Relaxed structures: Im-3m Na(100) on Fd-3m LuRh2(100)

8 cells of Na(100) on 5 of LuRh2(100), with [011] along [01-3]; the film is strained by −1.3% and −1.3% in the plane and +2.1% along its normal. The learned potential PET-MAD placed the film on the substrate, for up to three pairs of terminations. DFT then relaxed up to 6 Å on each side of the interface, with the rest of the substrate held and the rest of the film rigid, and the same atoms of each slab alone.

The interface (Lu35Na48Rh70), relaxed in r2SCAN+rVV10:
153
Lattice="5.2251 10.4503 0 -10.4503 5.2251 0 0 0 38.4" pbc="T T F"
Lu -0.008 2.607 7.405
Lu -5.233 7.832 7.405
Lu -0.008 7.832 7.405
Lu -5.233 13.057 7.405
Lu -0.008 13.057 7.405
Rh -7.833 3.988 8.139
Rh -2.608 3.988 8.139
Rh -7.839 6.456 8.142
Rh -2.614 6.456 8.142
Rh 2.612 6.456 8.142
Rh -7.833 9.213 8.139
Rh -2.608 9.213 8.139
Rh 2.617 9.213 8.139
Rh -2.614 11.681 8.142
Rh 2.611 11.681 8.142
Lu -5.233 5.219 9.2
Lu -0.008 5.219 9.2
Lu -5.233 10.444 9.2
Lu -0.008 10.444 9.2
Lu 5.218 10.444 9.2
Rh -3.918 2.612 9.926
Rh -1.326 2.612 9.94
Rh 1.307 2.612 9.926
Rh -6.551 7.837 9.94
Rh -3.918 7.837 9.926
Rh -1.326 7.837 9.94
Rh 1.307 7.837 9.926
Rh 3.899 7.837 9.94
Rh -3.918 13.062 9.926
Rh -1.326 13.062 9.94
Lu -7.842 5.226 10.923
Lu -2.617 5.226 10.923
Lu 2.608 5.226 10.923
Lu -2.617 10.451 10.923
Lu 2.608 10.451 10.923
Rh 0 1.308 11.81
Rh -5.225 3.909 11.813
Rh 0 3.909 11.813
Rh -5.225 6.533 11.81
Rh 0 6.533 11.81
Rh -5.225 9.134 11.813
Rh 0 9.134 11.813
Rh -5.225 11.758 11.81
Rh 0 11.758 11.81
Rh -5.225 14.36 11.813
Lu -2.613 2.613 12.746
Lu -7.838 7.838 12.746
Lu -2.613 7.838 12.746
Lu 2.613 7.838 12.746
Lu -2.613 13.063 12.746
Rh -9.144 5.225 13.67
Rh -6.531 5.225 13.67
Rh -3.919 5.225 13.67
Rh -1.306 5.225 13.67
Rh 1.306 5.225 13.67
Rh -6.531 10.45 13.67
Rh -3.919 10.45 13.67
Rh -1.306 10.45 13.67
Rh 1.306 10.45 13.67
Rh 3.919 10.45 13.67
Lu -5.226 2.615 14.614
Lu 0 2.614 14.602
Lu -5.222 7.837 14.614
Lu -0.003 7.847 14.608
Lu -5.223 13.05 14.608
Rh -7.838 3.935 15.517
Rh -2.626 3.927 15.509
Rh -7.821 6.529 15.509
Rh -2.607 6.523 15.519
Rh 2.605 6.516 15.501
Rh 2.612 9.146 15.516
Rh -7.825 9.155 15.503
Rh -2.628 9.159 15.52
Rh -2.596 11.749 15.517
Rh 2.602 11.741 15.512
Lu -5.224 5.225 16.432
Lu 0.001 5.232 16.407
Lu -5.223 10.446 16.437
Lu 5.222 10.447 16.4
Lu -0.002 10.454 16.429
Rh -1.301 2.6 17.319
Rh 1.306 2.631 17.324
Rh 1.299 7.828 17.344
Rh -1.304 7.858 17.348
Rh -6.534 13.013 17.343
Rh -3.929 13.061 17.332
Rh -3.919 2.613 17.36
Rh -3.931 7.833 17.359
Rh -6.532 7.859 17.369
Rh -1.299 13.081 17.356
Lu -2.603 5.209 18.21
Lu 2.606 5.23 18.223
Lu -7.847 5.286 18.211
Lu 2.615 10.41 18.216
Lu -2.608 10.464 18.235
Rh -5.262 14.447 19.036
Rh 0.02 1.231 19.053
Rh -0.012 3.984 19.064
Rh -5.259 6.458 19.135
Rh -0.032 6.471 19.099
Rh -5.211 9.227 19.133
Rh 0.042 9.213 19.119
Rh -5.206 11.707 19.147
Rh -0.011 11.677 19.101
Rh -5.197 3.975 19.151
Na -2.628 7.828 20.042
Na -2.646 13.12 20.024
Na -2.525 2.579 20.094
Na 2.561 7.756 20.14
Na -7.889 7.956 20.141
Na -3.607 5.09 21.587
Na -6.934 5.245 21.632
Na 0.156 5.087 21.756
Na 2.096 10.29 21.803
Na -6.498 10.763 21.847
Na 0.066 1.857 21.86
Na -5.166 7.888 21.866
Na -3.175 10.751 21.881
Na -0.091 12.614 21.887
Na -5.059 14.245 21.854
Na -0.444 8.294 21.967
Na -7.902 7.859 24.487
Na -6.747 3.761 24.743
Na -2.499 5.109 24.722
Na 1.455 6.637 24.659
Na -1.54 1.173 24.78
Na -3.856 8.931 24.839
Na -0.157 10.405 24.812
Na -5.24 12.781 24.846
Na -3.969 2.498 27.064
Na -0.05 3.805 27.064
Na -9.194 5.111 27.064
Na -5.275 6.417 27.064
Na -1.356 7.723 27.064
Na 2.563 9.03 27.064
Na -6.581 10.336 27.064
Na -2.663 11.642 27.064
Na -1.365 1.182 29.185
Na -6.59 3.794 29.185
Na -2.671 5.1 29.185
Na 1.248 6.407 29.185
Na -7.896 7.713 29.185
Na -3.978 9.019 29.185
Na -0.059 10.325 29.185
Na -5.284 12.938 29.185
Na -3.977 2.491 31.338
Na -0.058 3.797 31.338
Na -9.202 5.103 31.338
Na -5.283 6.41 31.338
Na -1.364 7.716 31.338
Na 2.555 9.022 31.338
Na -6.589 10.328 31.338
Na -2.67 11.635 31.338

The strained slab of Im-3m Na(100) alone (Na48), relaxed in r2SCAN+rVV10:
48
Lattice="5.2251 10.4503 0 -10.4503 5.2251 0 0 0 24" pbc="T T F"
Na -1.395 1.173 6.429
Na -6.628 3.794 6.427
Na -2.71 5.083 6.431
Na 1.214 6.398 6.424
Na -7.933 7.702 6.432
Na -4.016 9.005 6.42
Na -0.089 10.328 6.415
Na -5.316 12.932 6.425
Na -1.398 7.712 8.647
Na -4.02 2.475 8.659
Na -0.094 3.79 8.654
Na -9.239 5.087 8.657
Na -5.314 6.402 8.659
Na 2.516 9.012 8.654
Na -6.621 10.324 8.654
Na -2.706 11.622 8.655
Na -1.399 1.177 10.84
Na -6.626 3.792 10.843
Na -2.704 5.091 10.838
Na 1.21 6.398 10.842
Na -7.934 7.706 10.84
Na -4.013 9.011 10.843
Na -0.093 10.315 10.849
Na -5.32 12.934 10.843
Na -4.011 2.483 13.081
Na -0.092 3.789 13.081
Na -9.236 5.095 13.081
Na -5.317 6.402 13.081
Na -1.399 7.708 13.081
Na 2.52 9.014 13.081
Na -6.624 10.32 13.081
Na -2.705 11.627 13.081
Na -1.407 1.166 15.202
Na -6.632 3.779 15.202
Na -2.714 5.085 15.202
Na 1.205 6.391 15.202
Na -7.939 7.697 15.202
Na -4.02 9.004 15.202
Na -0.101 10.31 15.202
Na -5.326 12.922 15.202
Na -4.019 2.475 17.355
Na -0.1 3.781 17.355
Na -9.244 5.088 17.355
Na -5.325 6.394 17.355
Na -1.406 7.7 17.355
Na 2.513 9.007 17.355
Na -6.631 10.313 17.355
Na -2.713 11.619 17.355

The interface (Lu35Na48Rh70), relaxed in r2SCAN+rVV10:
153
Lattice="5.2251 10.4503 0 -10.4503 5.2251 0 0 0 38.4" pbc="T T F"
Rh -7.838 5.91 7.393
Rh -2.612 5.91 7.393
Rh 2.613 5.91 7.393
Rh -2.612 11.135 7.393
Rh 2.613 11.135 7.393
Lu -5.229 5.18 7.982
Lu -0.004 5.18 7.982
Lu -5.229 10.405 7.982
Lu -0.004 10.405 7.982
Lu -5.229 15.63 7.982
Rh -3.881 2.586 8.834
Rh -1.352 2.581 8.839
Rh -9.106 7.811 8.834
Rh -6.577 7.806 8.839
Rh -3.881 7.811 8.834
Rh -1.352 7.806 8.839
Rh 1.344 7.811 8.834
Rh 3.873 7.806 8.839
Rh -3.881 13.036 8.834
Rh -1.352 13.032 8.839
Lu -7.84 5.135 9.837
Lu -2.615 5.135 9.837
Lu -7.84 10.36 9.837
Lu -2.615 10.36 9.837
Lu 2.611 10.36 9.837
Rh 0.001 1.31 10.647
Rh -5.224 6.535 10.647
Rh 0.001 6.535 10.647
Rh -5.224 11.76 10.647
Rh 0.001 11.76 10.647
Rh -5.225 3.911 10.65
Rh 0.001 3.911 10.65
Rh -5.225 9.136 10.65
Rh 0.001 9.136 10.65
Rh -5.225 14.362 10.65
Lu -2.612 2.567 11.575
Lu -7.837 7.792 11.575
Lu -2.612 7.792 11.575
Lu 2.613 7.792 11.575
Lu -2.612 13.017 11.575
Rh -9.144 5.225 12.522
Rh -6.531 5.225 12.522
Rh -3.919 5.225 12.522
Rh -1.306 5.225 12.522
Rh 1.306 5.225 12.522
Rh -6.531 10.45 12.522
Rh -3.919 10.45 12.522
Rh -1.306 10.45 12.522
Rh 1.306 10.45 12.522
Rh 3.919 10.45 12.522
Lu -5.225 2.613 13.445
Lu 0 2.613 13.445
Lu -5.225 7.838 13.445
Lu 0 7.838 13.445
Lu -5.225 13.063 13.445
Rh -2.627 3.891 14.338
Rh -2.632 6.516 14.348
Rh -2.635 9.131 14.34
Rh 2.619 9.118 14.344
Rh -7.846 6.516 14.383
Rh 2.621 6.51 14.364
Rh -7.833 9.12 14.357
Rh -2.614 11.748 14.376
Rh 2.608 11.731 14.368
Rh -2.63 14.355 14.36
Lu -10.387 5.218 15.279
Lu -5.21 5.218 15.269
Lu 0.071 5.211 15.261
Lu -5.185 10.447 15.272
Lu 0.051 10.448 15.267
Rh -1.294 7.832 16.148
Rh -3.931 2.594 16.216
Rh -1.29 2.593 16.189
Rh 1.311 2.626 16.25
Rh -6.532 7.808 16.24
Rh -3.936 7.829 16.206
Rh 1.308 7.819 16.197
Rh -6.533 13.04 16.226
Rh -1.301 13.088 16.223
Rh -3.926 13.062 16.25
Lu -2.531 5.21 16.97
Lu 2.718 10.428 17.043
Lu -2.529 10.477 17.034
Lu -7.748 5.202 17.102
Lu -7.736 10.418 17.068
Rh 0.031 1.261 18.033
Rh -0.01 6.455 17.972
Rh -5.204 9.163 18.046
Rh 0 9.17 17.986
Rh -5.256 14.395 18.049
Rh -5.17 3.949 18.069
Rh -0.034 3.935 18.064
Rh -5.208 6.471 18.06
Rh -5.225 11.71 18.058
Rh -0.024 11.72 18.052
Lu -2.544 7.841 18.704
Lu -2.59 2.653 18.783
Lu -7.83 7.796 18.909
Lu 2.481 7.817 18.868
Lu -2.571 13.03 18.878
Rh -3.232 5.245 19.477
Rh 1.819 5.198 19.52
Rh -3.403 10.442 19.547
Rh 1.784 10.45 19.482
Rh -8.713 5.191 19.586
Na -0.83 10.145 20.579
Na 4.232 10.869 20.636
Na -6.102 4.94 20.733
Na -5.997 10.317 20.66
Na -0.371 6.627 20.82
Na -4.713 7.564 20.81
Na -5.274 13.244 20.775
Na 0.138 3.345 21.042
Na 0.605 12.708 21.279
Na -2.612 4.802 22.302
Na 1.804 9.402 22.347
Na -3.01 12.034 22.422
Na -9.229 5.334 22.629
Na 2.279 5.891 22.596
Na -2.594 8.664 22.792
Na -7.09 7.677 22.858
Na -2.321 1.829 24.382
Na -7.091 4.221 24.684
Na -6.171 13.631 24.66
Na -0.055 7.148 24.799
Na -5.175 9.959 24.751
Na -0.737 11.034 24.767
Na 0.999 3.361 24.87
Na -4.031 6.106 24.886
Na 0.163 0.647 27.1
Na -5.062 3.259 27.1
Na -1.144 4.565 27.1
Na 2.775 5.872 27.1
Na -6.369 7.178 27.1
Na -2.45 8.484 27.1
Na 1.469 9.79 27.1
Na -3.756 12.403 27.1
Na -2.459 1.942 29.221
Na 1.46 3.249 29.221
Na -7.684 4.555 29.221
Na -3.765 5.861 29.221
Na 0.154 7.167 29.221
Na 4.073 8.474 29.221
Na -5.071 9.78 29.221
Na -1.152 11.086 29.221
Na 0.155 0.639 31.374
Na -5.07 3.251 31.374
Na -1.151 4.558 31.374
Na 2.768 5.864 31.374
Na -6.376 7.17 31.374
Na -2.458 8.477 31.374
Na 1.461 9.783 31.374
Na -3.764 12.395 31.374

The interface (Lu35Na48Rh70), relaxed in r2SCAN+rVV10:
153
Lattice="5.2251 10.4503 0 -10.4503 5.2251 0 0 0 38.4" pbc="T T F"
Rh -7.84 3.957 7.287
Rh -2.615 3.957 7.287
Rh -7.839 6.486 7.288
Rh -2.614 6.486 7.288
Rh 2.611 6.486 7.288
Rh -7.84 9.182 7.287
Rh -2.615 9.182 7.287
Rh 2.61 9.182 7.287
Rh -2.614 11.711 7.288
Rh 2.611 11.711 7.288
Lu -5.231 5.226 7.973
Lu -0.006 5.226 7.973
Lu -5.231 10.451 7.973
Lu -0.006 10.451 7.973
Lu 5.219 10.451 7.973
Rh -3.928 2.613 9.029
Rh -1.305 2.615 9.032
Rh 1.297 2.613 9.029
Rh -6.53 7.84 9.032
Rh -3.928 7.838 9.029
Rh -1.305 7.84 9.032
Rh 1.297 7.838 9.029
Rh 3.92 7.84 9.032
Rh -3.928 13.063 9.029
Rh -1.305 13.065 9.032
Lu -7.841 5.224 9.864
Lu -2.616 5.223 9.864
Lu 2.609 5.223 9.864
Lu -2.616 10.449 9.864
Lu 2.609 10.449 9.864
Rh -0.003 1.287 10.838
Rh -5.226 3.939 10.838
Rh -0.001 3.939 10.838
Rh -5.228 6.512 10.838
Rh -0.003 6.512 10.838
Rh -5.226 9.164 10.838
Rh -0.001 9.164 10.838
Rh -5.228 11.737 10.838
Rh -0.003 11.737 10.838
Rh -5.226 14.389 10.838
Lu -2.613 2.61 11.739
Lu -7.838 7.835 11.739
Lu -2.613 7.835 11.739
Lu 2.612 7.835 11.739
Lu -2.613 13.061 11.739
Rh -9.144 5.225 12.696
Rh -6.531 5.225 12.696
Rh -3.919 5.225 12.696
Rh -1.306 5.225 12.696
Rh 1.306 5.225 12.696
Rh -6.531 10.45 12.696
Rh -3.919 10.45 12.696
Rh -1.306 10.45 12.696
Rh 1.306 10.45 12.696
Rh 3.919 10.45 12.696
Lu -5.225 2.613 13.62
Lu 0 2.613 13.62
Lu -5.225 7.838 13.62
Lu 0 7.838 13.62
Lu -5.225 13.063 13.62
Rh -7.84 3.925 14.521
Rh -7.836 6.539 14.484
Rh 2.614 6.523 14.521
Rh -7.839 9.136 14.482
Rh -2.599 9.152 14.541
Rh 2.598 11.746 14.539
Rh -2.664 3.904 14.555
Rh -2.563 6.544 14.556
Rh 2.605 9.126 14.558
Rh -2.603 11.773 14.562
Lu -5.201 5.207 15.412
Lu -0.025 5.243 15.41
Lu 5.193 10.441 15.409
Lu -5.194 10.458 15.41
Lu -0.002 10.45 15.455
Rh -1.284 2.611 16.35
Rh -9.146 7.829 16.335
Rh -3.95 7.834 16.346
Rh -6.539 7.851 16.341
Rh 1.27 7.767 16.421
Rh -6.524 12.997 16.431
Rh -3.935 13.126 16.425
Rh -1.278 13.14 16.431
Rh -3.906 2.512 16.498
Rh -1.329 7.931 16.506
Lu -7.84 5.278 17.06
Lu -7.839 10.4 17.06
Lu -2.612 5.22 17.158
Lu 2.608 10.361 17.186
Lu -2.612 10.535 17.189
Rh 0.061 4.033 18.128
Rh -5.298 6.41 18.127
Rh 0.058 1.219 18.154
Rh -5.284 9.228 18.162
Rh -5.086 3.948 18.274
Rh -0.122 6.498 18.269
Rh 0.18 9.221 18.287
Rh -5.125 11.7 18.275
Rh -0.187 11.68 18.288
Rh -5.329 14.424 18.274
Lu -2.214 2.627 18.907
Lu 2.621 7.656 18.92
Lu -7.848 7.839 18.856
Lu -3.032 7.813 18.904
Lu -2.647 13.244 18.918
Na 2.003 10.277 20.722
Na -2.076 10.62 20.722
Na 0.574 4.648 20.817
Na -9.692 5.576 20.767
Na -5.846 5.787 20.807
Na -6.022 10.109 20.766
Na -4.945 2.567 20.942
Na -0.318 7.873 20.938
Na -2.639 5.214 21.335
Na -5.239 13.069 21.358
Na -3.864 8.486 22.636
Na -1.427 1.928 22.657
Na 2.025 6.784 22.949
Na -7.861 7.829 22.901
Na -7.277 3.665 22.966
Na -0.043 10.451 23.532
Na -3.939 2.981 24.679
Na -1.342 7.454 24.665
Na 3 9.369 24.706
Na -3.103 11.518 24.673
Na 0.001 4.119 24.826
Na -5.284 6.323 24.838
Na -9.362 5.352 24.911
Na -6.39 10.299 24.92
Na -1.339 1.3 27.192
Na -6.565 3.912 27.192
Na -2.646 5.218 27.192
Na 1.273 6.525 27.192
Na -7.871 7.831 27.192
Na -3.952 9.137 27.192
Na -0.033 10.444 27.192
Na -5.258 13.056 27.192
Na -3.961 2.595 29.313
Na -0.042 3.902 29.313
Na -9.186 5.208 29.313
Na -5.267 6.514 29.313
Na -1.348 7.82 29.313
Na 2.571 9.127 29.313
Na -6.573 10.433 29.313
Na -2.654 11.739 29.313
Na -1.347 1.292 31.466
Na -6.572 3.904 31.466
Na -2.653 5.211 31.466
Na 1.265 6.517 31.466
Na -7.879 7.823 31.466
Na -3.96 9.13 31.466
Na -0.041 10.436 31.466
Na -5.266 13.048 31.466
